Relaxed structures from a DFT study of the etch step PF3(g) → F (on 2 Hf) + PF2 (on 1 Hf and 1 O) (PF3 breaking its P-F bond) on bare monoclinic HfO2(001)

They can include metastable forms and reference structures, such as a clean host or a free molecule. Learned potentials proposed many of the starting structures, and made any amorphous part.

A slab (F3Hf32O64P), relaxed in r2SCAN+rVV10 with the first 24 atoms held:
100
Lattice="10.179 0 0 0 10.3684 0 0 0 25" pbc="T T F"
O 4.043 3.686 6
O 9.132 3.686 6
O 4.043 8.87 6
O 9.132 8.87 6
O 1.29 1.035 6.263
O 6.38 1.035 6.263
O 1.29 6.219 6.263
O 6.38 6.219 6.263
Hf 2.806 4.949 6.895
Hf 7.896 4.949 6.895
Hf 2.806 10.133 6.895
Hf 7.896 10.133 6.895
Hf 0.106 2.399 7.099
Hf 5.196 2.399 7.099
Hf 0.106 7.583 7.099
Hf 5.196 7.583 7.099
O 1.55 3.67 7.667
O 6.64 3.67 7.667
O 1.55 8.854 7.667
O 6.64 8.854 7.667
O 3.633 1.3 7.998
O 8.723 1.3 7.998
O 3.633 6.484 7.998
O 8.723 6.484 7.998
O 3.924 3.965 8.595
O 9.014 3.967 8.595
O 3.925 9.151 8.593
O 9.016 9.15 8.593
O 0.875 1.598 8.986
O 5.962 1.602 8.987
O 0.875 6.783 8.984
O 5.964 6.784 8.986
Hf 2.461 2.817 9.474
Hf 7.55 2.817 9.472
Hf 2.462 8 9.47
Hf 7.552 8.001 9.471
Hf 4.744 0.239 9.817
Hf 9.834 0.238 9.818
Hf 4.746 5.421 9.817
Hf 9.832 5.425 9.817
O 1.226 4.178 10.292
O 6.318 4.176 10.295
O 1.224 9.356 10.296
O 6.322 9.368 10.286
O 3.193 1.318 10.729
O 8.288 1.325 10.725
O 3.197 6.504 10.722
O 8.287 6.508 10.724
O 3.584 3.857 11.211
O 8.672 3.867 11.212
O 3.587 9.046 11.202
O 8.68 9.051 11.206
O 0.465 1.012 11.649
O 0.469 6.203 11.645
O 5.552 6.19 11.646
O 5.549 1.007 11.652
Hf 2.044 4.954 12.115
Hf 7.129 4.951 12.122
Hf 2.048 10.135 12.115
Hf 7.13 10.134 12.116
Hf 4.317 2.368 12.477
Hf 9.408 2.375 12.463
Hf 4.319 7.558 12.462
Hf 9.422 7.569 12.466
O 0.806 3.607 12.949
O 5.922 8.757 12.929
O 5.901 3.592 12.953
O 0.826 8.785 12.965
O 7.932 1.236 13.344
O 2.86 6.407 13.342
O 7.949 6.423 13.341
O 2.848 1.218 13.354
O 3.147 3.89 13.921
O 8.231 3.903 13.936
O 3.157 9.079 13.917
O 8.248 9.085 13.915
O 0.123 1.542 14.278
O 5.211 1.527 14.298
O 0.148 6.735 14.286
O 5.228 6.71 14.271
Hf 1.567 2.818 14.835
Hf 6.665 2.794 14.837
Hf 6.704 7.962 14.807
Hf 1.581 8.021 14.856
Hf 9.039 0.262 15.039
Hf 3.98 5.41 15.025
Hf 9.071 5.436 15.037
Hf 3.929 0.25 15.069
O 5.55 9.349 15.645
O 0.395 4.181 15.684
O 5.483 4.163 15.675
O 0.36 9.358 15.666
O 7.815 1.526 15.946
O 2.73 1.577 15.929
O 2.729 6.657 15.946
O 7.833 6.689 15.94
F 3.118 9.185 16.732
P 4.15 8.12 17.575
F 4.749 9.286 18.444
F 3.025 7.713 18.588

A slab (F3Hf32O64P), relaxed in r2SCAN+rVV10 with the first 24 atoms held:
100
Lattice="10.179 0 0 0 10.3684 0 0 0 25" pbc="T T F"
O 4.043 3.686 6
O 9.132 3.686 6
O 4.043 8.87 6
O 9.132 8.87 6
O 1.29 1.035 6.263
O 6.38 1.035 6.263
O 1.29 6.219 6.263
O 6.38 6.219 6.263
Hf 2.806 4.949 6.895
Hf 7.896 4.949 6.895
Hf 2.806 10.133 6.895
Hf 7.896 10.133 6.895
Hf 0.106 2.399 7.099
Hf 5.196 2.399 7.099
Hf 0.106 7.583 7.099
Hf 5.196 7.583 7.099
O 1.55 3.67 7.667
O 6.64 3.67 7.667
O 1.55 8.854 7.667
O 6.64 8.854 7.667
O 3.633 1.3 7.998
O 8.723 1.3 7.998
O 3.633 6.484 7.998
O 8.723 6.484 7.998
O 3.924 3.966 8.597
O 9.014 3.967 8.595
O 3.926 9.151 8.592
O 9.016 9.15 8.591
O 0.875 1.6 8.985
O 5.962 1.603 8.988
O 0.875 6.783 8.984
O 5.963 6.784 8.987
Hf 2.461 2.816 9.474
Hf 7.551 2.817 9.473
Hf 2.464 7.999 9.47
Hf 7.553 8 9.469
Hf 4.744 0.238 9.817
Hf 9.833 0.239 9.816
Hf 4.746 5.421 9.819
Hf 9.835 5.423 9.818
O 1.228 4.177 10.293
O 6.319 4.177 10.296
O 1.229 9.363 10.288
O 6.323 9.369 10.284
O 3.193 1.317 10.728
O 8.285 1.324 10.725
O 3.198 6.505 10.725
O 8.289 6.508 10.725
O 3.584 3.856 11.217
O 8.675 3.866 11.214
O 3.59 9.045 11.201
O 8.68 9.051 11.202
O 0.464 1.014 11.645
O 0.469 6.197 11.645
O 5.547 1.002 11.656
O 5.552 6.186 11.65
Hf 2.042 4.949 12.121
Hf 7.131 4.95 12.122
Hf 2.049 10.142 12.107
Hf 7.132 10.131 12.115
Hf 4.32 2.368 12.481
Hf 9.409 2.373 12.467
Hf 4.321 7.557 12.464
Hf 9.417 7.564 12.46
O 5.931 8.747 12.927
O 0.826 8.784 12.945
O 0.814 3.595 12.951
O 5.908 3.589 12.954
O 7.937 1.225 13.345
O 2.859 6.405 13.346
O 7.943 6.422 13.341
O 2.842 1.226 13.353
O 3.15 3.895 13.939
O 8.236 3.899 13.939
O 3.165 9.076 13.908
O 8.261 9.076 13.918
O 0.124 1.535 14.279
O 5.208 1.536 14.3
O 0.147 6.725 14.271
O 5.221 6.717 14.285
Hf 1.591 2.788 14.834
Hf 6.654 2.809 14.846
Hf 6.723 7.947 14.808
Hf 1.573 8.022 14.83
Hf 9.034 0.264 15.042
Hf 3.96 5.437 15.046
Hf 9.091 5.418 15.038
Hf 3.954 0.218 15.061
O 5.592 9.367 15.631
O 0.425 4.167 15.677
O 5.469 4.18 15.676
O 0.381 9.367 15.668
O 2.734 1.52 15.938
O 7.816 1.54 15.944
O 2.723 6.727 15.944
O 7.853 6.671 15.937
P 3.623 8.893 17.419
F 4.607 7.719 17.69
F 2.454 8.462 18.353
F 4.283 9.953 18.362

A slab (F3Hf32O64P), relaxed in r2SCAN+rVV10 with the first 24 atoms held:
100
Lattice="10.179 0 0 0 10.3684 0 0 0 25" pbc="T T F"
O 4.043 3.686 6
O 9.132 3.686 6
O 4.043 8.87 6
O 9.132 8.87 6
O 1.29 1.035 6.263
O 6.38 1.035 6.263
O 1.29 6.219 6.263
O 6.38 6.219 6.263
Hf 2.806 4.949 6.895
Hf 7.896 4.949 6.895
Hf 2.806 10.133 6.895
Hf 7.896 10.133 6.895
Hf 0.106 2.399 7.099
Hf 5.196 2.399 7.099
Hf 0.106 7.583 7.099
Hf 5.196 7.583 7.099
O 1.55 3.67 7.667
O 6.64 3.67 7.667
O 1.55 8.854 7.667
O 6.64 8.854 7.667
O 3.633 1.3 7.998
O 8.723 1.3 7.998
O 3.633 6.484 7.998
O 8.723 6.484 7.998
O 3.926 3.966 8.592
O 9.014 3.967 8.597
O 3.925 9.15 8.594
O 9.014 9.149 8.596
O 0.876 1.599 8.984
O 5.965 1.598 8.982
O 0.873 6.784 8.987
O 5.965 6.783 8.985
Hf 2.463 2.817 9.471
Hf 7.55 2.815 9.471
Hf 2.461 8.001 9.472
Hf 7.55 8 9.475
Hf 4.745 0.239 9.816
Hf 9.835 0.238 9.816
Hf 4.744 5.423 9.816
Hf 9.833 5.424 9.82
O 1.229 4.18 10.291
O 6.317 4.177 10.293
O 1.228 9.36 10.295
O 6.317 9.361 10.294
O 3.2 1.324 10.725
O 8.288 1.321 10.72
O 3.199 6.51 10.726
O 8.285 6.507 10.731
O 3.59 3.868 11.203
O 8.675 3.866 11.214
O 8.675 9.044 11.217
O 3.584 9.051 11.21
O 0.466 1.009 11.643
O 5.56 1.017 11.638
O 5.557 6.199 11.647
O 0.462 6.193 11.654
Hf 2.041 4.948 12.118
Hf 7.13 4.949 12.117
Hf 2.038 10.133 12.12
Hf 7.136 10.143 12.118
Hf 4.329 2.381 12.46
Hf 9.417 2.375 12.466
Hf 4.318 7.559 12.465
Hf 9.41 7.554 12.478
O 0.835 3.58 12.945
O 5.922 3.587 12.951
O 0.819 8.769 12.951
O 5.896 8.794 12.953
O 2.841 1.244 13.342
O 7.951 1.233 13.337
O 2.85 6.409 13.345
O 7.944 6.396 13.358
O 3.178 3.884 13.913
O 3.149 9.081 13.928
O 8.238 9.084 13.934
O 8.252 3.887 13.956
O 0.138 1.527 14.268
O 5.234 1.524 14.258
O 0.124 6.709 14.301
O 5.221 6.719 14.275
Hf 1.647 2.739 14.799
Hf 6.678 2.792 14.849
Hf 1.584 7.972 14.84
Hf 6.655 8.009 14.834
Hf 3.995 0.232 15.036
Hf 9.067 0.24 15.05
Hf 3.967 5.43 15.04
Hf 9.005 5.45 15.066
O 0.543 4.193 15.665
O 5.478 4.161 15.666
O 0.409 9.341 15.676
O 5.476 9.35 15.698
O 7.762 1.438 15.924
O 2.782 1.502 15.942
O 2.743 6.701 15.943
O 7.816 6.766 15.931
F 8.59 4.134 16.901
F 0.057 2.179 17.126
P 9.999 3.645 17.73
F 9.084 3.086 18.902
